Relaxed structures: amorphous Ge26Ga11Te63

A learned potential made each cell by melting and quenching, and DFT then relaxed it at 0 K.

A cell of the glass, with its volume free (Ga12Ge27Te66), relaxed in r2SCAN+rVV10:
105
Lattice="15.2254 0 0 0 15.2254 0 0 0 15.2254" pbc="T T T"
Te 10.366 11.399 0.029
Te 0.63 0.332 0.107
Ga 1.757 2.7 0.098
Te 10.269 7.371 0.079
Te 2.93 14.064 0.058
Ge 9.277 1.359 0.281
Te 15.025 4.375 0.544
Ga 4.629 5.065 0.677
Ga 8.677 9.438 0.771
Te 11.358 15.089 0.887
Te 10.143 3.715 0.993
Ge 12.647 10.301 1.169
Te 14.131 12.418 1.409
Te 7 0.881 1.473
Te 5.891 12.062 1.501
Te 6.867 5.832 1.777
Te 2.335 10.564 1.917
Ge 9.995 13.172 1.975
Ge 3.652 8.298 2.138
Te 3.333 3.278 2.198
Ge 12.34 2.365 2.462
Ge 7.615 13.779 2.456
Ge 11.192 6.67 2.571
Ge 1.224 4.83 2.717
Ge 8.687 3.508 3.35
Te 11.853 9.123 3.332
Te 8.167 9.477 3.312
Ge 4.07 11.875 3.378
Te 13.107 4.968 3.47
Ga 5.773 8.489 3.491
Ge 2.087 7.021 3.6
Ge 13.553 13.253 3.804
Te 14.331 0.502 3.892
Te 3.152 14.184 4.006
Te 11.068 12.642 4.27
Te 9.475 6.015 4.477
Te 10.69 1.965 4.605
Te 0.436 8.802 4.57
Te 0.249 3.658 4.886
Te 6.023 6.303 4.949
Te 7.746 14.095 5.009
Ga 5.304 14.981 5.302
Te 4.362 10.165 5.377
Te 3.339 5.789 5.543
Te 5.04 2.323 5.578
Ge 11.48 4.41 5.618
Te 14.704 12.275 5.893
Te 13.853 7.527 6.281
Ga 14.647 14.88 6.419
Te 7.556 2.663 6.579
Te 8.349 11.121 6.83
Ge 0.491 5.789 7.027
Te 1.664 0.63 7.236
Ga 5.767 11.38 7.312
Te 4.692 13.762 7.598
Te 12.609 0.387 7.913
Te 8.47 8.638 8.137
Te 13.969 4.048 8.342
Te 2.497 8.057 8.398
Te 8.964 14.775 8.475
Ge 9.96 12.338 8.734
Ga 0.876 2.523 8.765
Te 3.062 3.901 8.82
Te 11.052 6.163 8.94
Te 1.54 12.168 8.98
Ge 7.177 3.198 9.122
Te 6.314 5.734 9.053
Ge 10.998 8.827 9.178
Ge 6.564 14.453 9.33
Te 9.781 3.056 9.5
Te 12.779 11.227 9.601
Te 5.201 10.405 9.699
Ga 1.518 9.804 10.04
Ge 2.651 6.082 10.124
Ge 13.702 15.184 10.206
Ge 14.679 12.905 10.35
Te 5.608 1.435 10.355
Te 14.257 9.042 10.666
Ge 6.354 12.473 10.831
Ga 14.295 4.196 10.982
Ge 7.877 9.062 10.975
Te 8.848 11.662 11.149
Te 3.131 14.476 11.157
Te 0.207 1.755 11.263
Te 4.966 6.37 11.357
Ge 10.473 6.008 11.462
Ga 10.619 2.022 11.767
Te 0.737 6.063 11.918
Te 10.617 8.612 11.915
Te 11.838 14.977 11.961
Te 8.24 5.032 12.472
Te 12.171 4.211 12.614
Te 2.513 9.854 12.588
Ga 15.07 10.076 13.011
Ge 2.815 12.6 12.952
Te 14.925 12.699 12.964
Te 8.519 1.159 13.073
Te 3.121 2.818 13.054
Ge 4.571 0.222 13.333
Te 5.661 12.585 13.328
Te 5.588 3.472 14.108
Te 6.889 9.018 14.118
Ge 7.819 6.568 14.591
Te 14.045 8.656 14.961
Te 3.195 7.064 15.108

A cell of the glass, with its volume free (Ga10Ge26Te62), relaxed in r2SCAN+rVV10:
98
Lattice="14.8313 0 0 0 14.8313 0 0 0 14.8313" pbc="T T T"
Te 13.951 4.87 0.431
Te 11.767 1.468 0.53
Ge 14.532 2.141 0.454
Ga 11.329 4.165 0.467
Te 13.285 8.57 0.461
Te 7.405 2.588 0.952
Te 8.393 6.828 0.967
Te 2.156 10.809 0.994
Te 13.08 12.786 1.193
Ga 0.983 8.484 1.26
Te 4.57 7.416 1.72
Ge 6.212 9.805 1.994
Te 4.593 14.278 1.991
Ge 12.643 10.44 2.135
Ge 9.745 13.002 2.54
Te 10.063 10.277 2.641
Ga 5.617 1.711 2.753
Te 10.504 4.191 2.925
Ge 14.112 5.555 2.962
Te 3.887 10.722 3.137
Te 0.954 14.091 3.224
Te 3.881 3.522 3.388
Te 11.751 6.541 3.559
Te 1.031 7.363 3.629
Te 7.184 12.633 3.645
Te 13.934 10.223 4.394
Te 5.924 7.624 4.487
Te 7.605 1.753 4.56
Te 14.353 3.584 4.578
Te 6.811 4.753 4.573
Ge 14.098 12.831 4.761
Te 11.101 13.612 5.098
Ge 2.67 13.818 5.288
Ge 10.809 10.862 5.381
Ge 4.594 3.234 6.01
Te 8.021 11.218 5.994
Ge 12.839 5.244 6.113
Te 2.138 1.561 6.227
Te 9.762 7.8 6.349
Te 10.518 3.615 6.411
Ge 6.611 0.178 6.549
Ge 8.569 5.458 6.488
Ge 4.3 7.388 6.606
Te 2.79 9.507 6.722
Ge 8.834 13.67 6.697
Te 2.91 5.252 6.8
Te 0.718 12.664 6.893
Te 11.904 0.614 7.969
Te 13.377 8.417 8.164
Ge 11.28 6.714 8.287
Te 14.279 4.05 8.439
Te 6.163 7.794 8.446
Te 11.49 11.311 8.497
Ge 2.401 0.708 8.625
Ge 11.798 3.106 8.715
Te 7.122 5.249 8.68
Ge 9.098 9.854 8.686
Te 4.149 13.523 8.712
Te 7.229 1.534 8.807
Te 9.934 13.548 9.239
Ga 2.495 9.285 9.301
Ga 14.391 6.443 9.586
Te 0.171 14.736 9.651
Te 0.762 11.138 10.085
Ga 5.307 0.606 10.298
Te 2.112 6.857 10.275
Te 9.864 7.902 10.39
Te 7.798 11.677 10.528
Te 3.189 2.332 10.625
Te 4.591 10.26 10.583
Te 10.515 4.079 10.765
Ge 12.246 9.165 10.996
Ge 3.063 12.513 11.065
Te 10.103 1.471 11.432
Ge 1.234 0.882 11.81
Te 6.687 3.55 11.918
Te 13.242 6.664 11.959
Te 12.767 13.383 11.977
Te 5.916 7.297 12.345
Ga 0.841 7.746 12.437
Te 14.28 2.703 12.544
Te 5.625 14.279 12.618
Te 0.239 10.289 12.709
Ga 12.265 0.935 12.824
Ge 4.172 9.174 13.1
Ge 8.353 11.322 13.112
Ge 7.729 1.36 13.204
Te 10.587 9.931 13.517
Te 9.988 5.848 13.786
Te 1.543 14.179 13.874
Ga 11.482 12.378 14
Ge 5.733 3.901 14.275
Te 5.944 10.966 14.312
Te 3.299 2.977 14.419
Te 9.096 13.491 14.428
Ga 3.883 0.423 14.468
Te 2.162 6.741 14.49
Ge 6.102 6.293 14.721

A cell of the glass, with its volume free (Ga12Ge26Te64), relaxed in r2SCAN+rVV10:
102
Lattice="14.9765 0 0 0 14.9765 0 0 0 14.9765" pbc="T T T"
Te 11.361 2.399 0.011
Te 7.925 8.572 0.408
Te 5.612 4.531 0.533
Te 8.059 12.193 0.675
Ge 5.842 1.814 0.779
Ge 9.932 10.356 1.395
Te 2.162 3.743 1.49
Ge 8.926 14.503 1.544
Ge 2.3 1.023 1.741
Te 2.243 8.446 1.792
Te 14.852 14.846 1.831
Ge 14.413 3.403 1.968
Te 14.031 6.085 2.042
Te 12.996 9.851 1.952
Te 11.464 13.829 1.956
Ge 0.538 10.468 2.19
Te 9.12 3.787 2.418
Ge 3.297 12.764 2.611
Ge 6.875 4.989 2.91
Ge 4.995 8.856 3.034
Ge 5.841 1.379 3.221
Ge 11.677 6.051 3.521
Te 11.754 1.379 3.737
Te 5.572 11.556 3.652
Te 3.577 0.263 4.009
Te 7.888 14.89 3.954
Te 7.39 7.341 4.066
Ge 0.136 7.504 4.131
Te 9.614 10.53 4.293
Te 1.39 11.732 4.298
Ge 13.879 14.916 4.338
Ga 12.194 10.017 4.422
Ge 14.88 3.534 4.466
Ge 10.405 13.175 4.542
Te 5.48 3.583 4.608
Te 1.52 5.484 5.162
Te 12.346 3.937 5.258
Te 3.596 8.531 5.403
Te 12.897 12.577 5.539
Te 12.735 7.666 5.595
Te 0.475 1.343 5.904
Ga 4.65 10.892 6.013
Te 8.471 2.667 6.574
Te 6.882 6.328 6.668
Te 6.653 14.018 7.107
Te 3.182 12.675 7.295
Te 0.479 9.057 7.629
Te 6.629 10.134 7.582
Ge 4.978 7.92 7.716
Te 2.959 3.722 7.784
Te 9.261 13.495 7.751
Te 10.934 10.031 8.149
Te 14.463 4.839 8.183
Ge 9.698 1.061 8.264
Te 4.667 1.546 8.275
Te 12.255 1.349 8.377
Te 10.298 5.474 8.418
Ge 6.906 2.903 8.639
Ga 1.659 11.118 8.948
Ge 5.44 12.25 9.038
Ga 13.353 10.104 9.059
Ga 12.279 3.915 9.237
Ga 14.944 7.111 9.39
Ga 10.863 7.849 9.54
Te 6.3 5.23 9.642
Te 14.47 12.298 9.74
Te 1.671 0.22 10.146
Ge 1.486 3.84 10.057
Te 8.389 1.777 10.428
Te 3.584 10.307 10.536
Te 2.167 6.479 10.746
Ge 8.79 5.157 10.775
Ga 3.989 1.11 10.907
Te 13.099 8.098 10.965
Ge 13.619 1.392 11.111
Te 8.667 7.837 11.082
Te 11.799 3.413 11.732
Te 7.393 11.063 11.669
Te 5.578 14.18 11.691
Te 3.968 3.512 12.074
Ga 3.7 12.372 12.146
Te 10.064 14.344 12.272
Te 1.547 13.797 12.587
Te 12.796 14.232 12.646
Te 0.865 6.012 13.197
Ga 9.265 12.033 13.198
Te 4.765 7.598 13.265
Te 0.604 9.712 13.314
Te 7.648 4.562 13.354
Te 11.272 10.399 13.431
Ga 9.754 8.27 13.468
Ga 6.266 9.736 13.623
Te 14.899 1.79 13.674
Ge 1.874 3.576 13.713
Ge 13.301 4.01 13.998
Ge 2.947 9.136 14.316
Te 7.955 0.926 14.509
Te 11.301 6.497 14.604
Te 4.354 11.367 14.591
Te 3.895 0.429 14.678
Te 0.512 11.94 14.945
Ge 9.762 4.446 14.951

A cell of the glass, with its volume free (Ga10Ge26Te62), relaxed in r2SCAN+rVV10:
98
Lattice="14.6245 0 0 0 14.6245 0 0 0 14.6245" pbc="T T T"
Te 10.942 1.334 0.054
Te 12.665 5.331 0.079
Te 11.206 11.623 0.172
Ge 3.886 1.431 0.313
Te 6.943 10.86 0.376
Ga 13.428 12.884 0.706
Te 4.857 4.27 0.816
Te 13.691 8.425 0.841
Ga 8.477 1.214 0.989
Te 2.797 13.456 1.007
Te 0.844 2.669 1.173
Te 4.548 9.701 1.184
Te 0.582 10.873 1.214
Ge 2.312 4.901 1.269
Ge 10.487 4.832 1.46
Ge 6.086 13.397 1.654
Te 6.936 7.218 1.883
Te 10.591 9.022 2.413
Te 8.887 13.465 2.461
Ge 7.949 9.598 2.559
Te 13.271 14.521 2.741
Ge 9.383 6.658 2.775
Te 7.822 2.679 3.086
Te 4.841 1.057 3.338
Te 11.692 3.362 3.296
Ge 2.76 14.129 3.582
Te 1.964 5.715 4.039
Te 3.139 8.275 4.043
Te 14.116 10.579 4.029
Ge 5.752 12.174 4.08
Ge 8.575 0.534 4.439
Ge 5.667 7.209 4.54
Te 4.425 4.481 4.598
Ge 13.09 12.861 4.708
Te 13.399 6.932 4.893
Ge 11.878 9.28 4.885
Te 0.048 2.843 4.998
Te 7.014 9.965 5.012
Te 3.245 11.948 4.983
Ga 11.47 5.164 5.223
Te 9.051 6.152 5.252
Ge 1.467 0.654 5.468
Te 10.786 12.087 5.65
Ga 5.301 1.142 5.96
Te 10.479 1.494 5.999
Te 6.971 13.749 6.043
Te 6.8 3.175 6.774
Te 14.439 13.75 6.797
Te 3.184 1.074 7.435
Ge 4.278 4.291 7.368
Ge 3.252 8.508 7.403
Ge 14.211 3.558 7.514
Te 5.519 6.864 7.647
Te 11.747 4.404 7.744
Te 10.427 8.671 7.676
Te 14.47 9.821 7.662
Ga 11.982 10.812 7.663
Ge 13.118 7.192 7.829
Te 4.857 10.788 7.806
Te 1.143 5.613 8.105
Te 9.799 0.588 8.551
Te 8.169 12.015 8.936
Ga 7.779 2.179 9.104
Te 14.306 1.603 9.271
Te 7.017 9.519 9.384
Te 12.192 12.395 9.756
Te 1.516 12.669 9.948
Te 5.821 0.752 10.089
Te 8.265 4.608 10.069
Ga 3.579 11.063 10.067
Ge 4.637 6.669 10.224
Te 2.646 8.515 10.254
Ge 14.256 10.595 10.342
Te 9.831 8.711 10.5
Ga 10.002 11.354 10.803
Te 3.772 4.172 10.868
Ge 0.989 5.665 10.933
Te 13.177 7.208 10.945
Ge 7.017 13.27 11.076
Te 13.974 3.426 11.432
Te 10.479 1.669 12.002
Ge 9.795 4.18 12.107
Te 4.981 11.865 12.127
Te 3.036 1.402 12.294
Te 6.121 7.21 12.365
Ge 11.408 6.103 12.537
Ge 1.999 13.24 12.652
Te 9.072 12.824 12.766
Te 1.389 10.581 13.13
Te 13.993 14.158 13.061
Ga 4.316 5.424 13.164
Ga 0.672 1.894 13.27
Ge 3.762 8.91 13.286
Ge 12.386 9.597 13.319
Te 10.054 8.111 13.561
Te 2.024 6.707 13.88
Te 6.476 0.667 14.02
Te 8.473 4.393 14.389

A cell of the glass, with its volume free (Ga12Ge26Te64), relaxed in r2SCAN+rVV10:
102
Lattice="14.9902 0 0 0 14.9902 0 0 0 14.9902" pbc="T T T"
Ge 10.745 1.03 0.036
Ge 9.378 8.26 0
Ge 5.383 2.757 0.123
Ge 1.776 3.427 0.233
Ge 11.34 5.4 0.216
Te 3.776 6.762 0.223
Te 8.629 5.461 0.368
Ga 5.644 8.649 0.417
Ge 6.992 14.37 0.367
Te 14.641 4.897 0.564
Ge 1.468 10.147 0.602
Te 1.078 12.803 0.599
Ga 13.581 13.63 0.894
Ge 3.082 14.953 1.022
Te 14.024 8.956 1.156
Te 13.802 1.022 2.035
Te 7.408 1.604 1.962
Te 3.418 2.493 2.118
Ge 0.239 6.822 2.222
Te 11.707 12.3 2.156
Ge 2.643 7.329 2.506
Ga 8.457 6.527 2.713
Ge 11.158 1.049 2.866
Te 6.544 8.395 2.86
Te 2.777 9.861 2.936
Te 10.806 7.775 2.981
Te 4.458 13.64 2.997
Te 11.529 3.74 3.166
Te 7.705 11.088 3.409
Ga 6.389 0.147 3.892
Te 7.361 4.782 4.288
Te 3.673 5.856 4.313
Ge 9.781 9.732 4.373
Ga 14.674 0.351 4.455
Te 0.331 12.716 4.48
Ge 12.649 12.731 4.525
Te 8.698 13.767 4.458
Te 14.259 6.243 4.581
Ga 9.76 4.291 4.987
Te 1.507 1.955 5.238
Te 12.377 0.065 5.684
Ga 1.563 6.162 5.778
Te 4.685 11.858 5.941
Te 11.483 10.932 6.048
Te 8.427 8.249 6.132
Te 5.442 0.983 6.246
Te 14.453 9.541 6.194
Te 9.631 2.118 6.55
Te 10.584 6.429 6.577
Te 13.205 3.549 6.867
Te 2.013 8.644 6.998
Ge 0.507 11.839 7.056
Te 8.539 13.22 7.15
Te 5.549 9.666 7.528
Ge 5.937 13.674 7.635
Te 1.225 0.797 7.783
Ga 7.31 2.138 7.797
Te 6.708 4.685 7.872
Te 2.118 4.845 7.956
Ge 2.91 11.583 8.123
Ge 8.154 10.037 8.295
Ge 11.37 2.696 8.52
Ge 0.224 3.122 8.48
Ga 8.959 5.843 8.629
Te 13.637 12.733 8.729
Ga 1.074 8.5 9.503
Te 3.778 13.954 9.61
Te 4.089 2.643 9.823
Te 13.458 8.232 9.801
Te 7.677 0.604 9.893
Te 8.014 7.861 9.959
Te 11.676 0.78 10.134
Te 10.711 4.651 10.149
Te 4.767 7.274 10.229
Ga 5.603 4.813 10.281
Ge 12.961 10.74 10.319
Te 10.472 11.481 10.562
Te 1.957 10.626 10.892
Te 6.681 11.742 10.942
Te 1.308 14.7 10.876
Te 14.684 3.43 10.99
Te 2.098 6.57 10.975
Ge 5.952 1.767 11.521
Ge 9.745 2.365 11.575
Ge 4.212 12.34 11.801
Ge 1.822 2.166 11.881
Te 7.102 4.012 12.298
Te 13.663 10.893 12.927
Ga 11.167 12.006 13.016
Te 11.186 7.335 13.134
Te 2.296 8.662 13.067
Te 3.375 3.984 13.209
Te 7.169 8.098 13.33
Ge 13.843 8.162 13.348
Ge 7.161 10.741 13.287
Te 8.724 0.248 13.45
Te 11.629 3.169 13.625
Te 12.425 14.336 13.602
Te 4.858 0.352 13.742
Te 0.656 1.368 14.14
Te 9.292 11.402 14.731
Te 5.146 11.18 14.916

A cell of the glass, with its volume free (Ga10Ge26Te62), relaxed in r2SCAN+rVV10:
98
Lattice="14.7226 0 0 0 14.7226 0 0 0 14.7226" pbc="T T T"
Te 13.809 2.861 0.142
Ge 10.122 8.816 0.403
Te 6.803 13.682 0.492
Te 3.812 9.949 0.575
Ge 2.04 12.673 0.738
Ge 6.806 7.428 0.878
Te 11.141 11.303 0.917
Ge 12.5 5.138 1.017
Ga 8.518 0.94 1.17
Te 7.726 9.842 1.195
Ge 1.805 6.225 1.36
Te 14.337 9.385 1.391
Te 2.706 0.374 1.945
Ge 2.092 8.597 2.003
Ga 9.219 5.746 2.251
Te 7.011 2.705 2.356
Te 10.74 3.583 2.549
Te 3.436 4.597 2.515
Ge 9.159 12.295 2.527
Ge 5.067 13.978 2.495
Te 10.318 14.68 2.796
Te 14.293 6.106 2.861
Te 10.818 7.733 2.913
Ge 12.333 10.623 3.322
Te 6.918 6.523 3.361
Te 13.6 13.063 3.355
Te 4.98 11.644 3.575
Ge 6.14 0.916 3.957
Te 14.164 1.89 3.969
Te 1.23 11.907 4.239
Ge 8.712 8.775 4.292
Te 2.725 8.502 4.507
Ga 3.2 5.912 4.834
Ga 14.305 4.345 4.857
Te 9.908 11.202 4.853
Te 2.75 14.534 4.956
Ge 10.769 3.295 5.22
Te 4.373 2.244 5.343
Te 7.62 14.268 5.665
Ge 12.398 1.486 5.826
Te 12.096 5.397 5.917
Te 13.485 9.092 6.044
Ge 5.738 12.392 5.976
Te 8.35 3.586 6.162
Te 5.404 6.015 6.354
Te 1.527 4.754 6.528
Te 5.941 9.841 6.455
Ge 0.203 11.179 6.545
Te 11.462 13.828 6.477
Te 9.467 7.791 6.74
Ge 5.692 1.189 7.542
Te 4.028 13.666 7.588
Ge 1.437 7.462 7.749
Ge 13.575 12.899 7.712
Ga 8.04 9.56 7.988
Te 13.39 2.273 8.126
Te 0.47 0.185 8.23
Te 2.064 10.535 8.235
Ge 12.06 8.912 8.38
Ga 4.711 5.106 8.649
Ge 9.073 3.598 8.713
Te 8.842 11.953 8.718
Te 3.71 2.693 9.049
Te 9.359 1.09 9.247
Te 11.313 5.046 9.182
Te 14.147 7.425 9.65
Te 12.775 11.408 9.769
Te 3.227 6.848 9.989
Te 7.11 4.738 10.113
Te 6.962 8.394 10.117
Ga 0.249 9.934 10.076
Te 5.154 10.543 10.145
Te 0.783 3.485 10.768
Ga 5.399 2.92 11.071
Ge 8.719 11.437 11.258
Te 6.192 0.472 11.506
Ge 0.111 13.945 11.561
Te 12.585 0.87 11.66
Ga 8.83 0.659 11.782
Te 9.488 8.984 11.757
Te 11.41 5.032 11.992
Ga 2.385 5.225 11.984
Te 1.646 10.189 12.236
Te 1.996 1.059 12.25
Ge 13.379 3.316 12.293
Te 6.365 11.499 12.403
Te 12.432 9.199 12.507
Te 9.944 13.182 12.711
Te 4.478 4.197 13.151
Te 3.428 13.408 13.22
Te 0.738 6.304 13.715
Te 9.586 2.22 13.809
Ge 14.302 10.56 13.753
Ge 5.071 0.744 13.998
Te 4.641 7.524 14.15
Te 14.32 13.202 14.25
Ge 11.934 0.739 14.392
Te 8.426 5.736 14.477
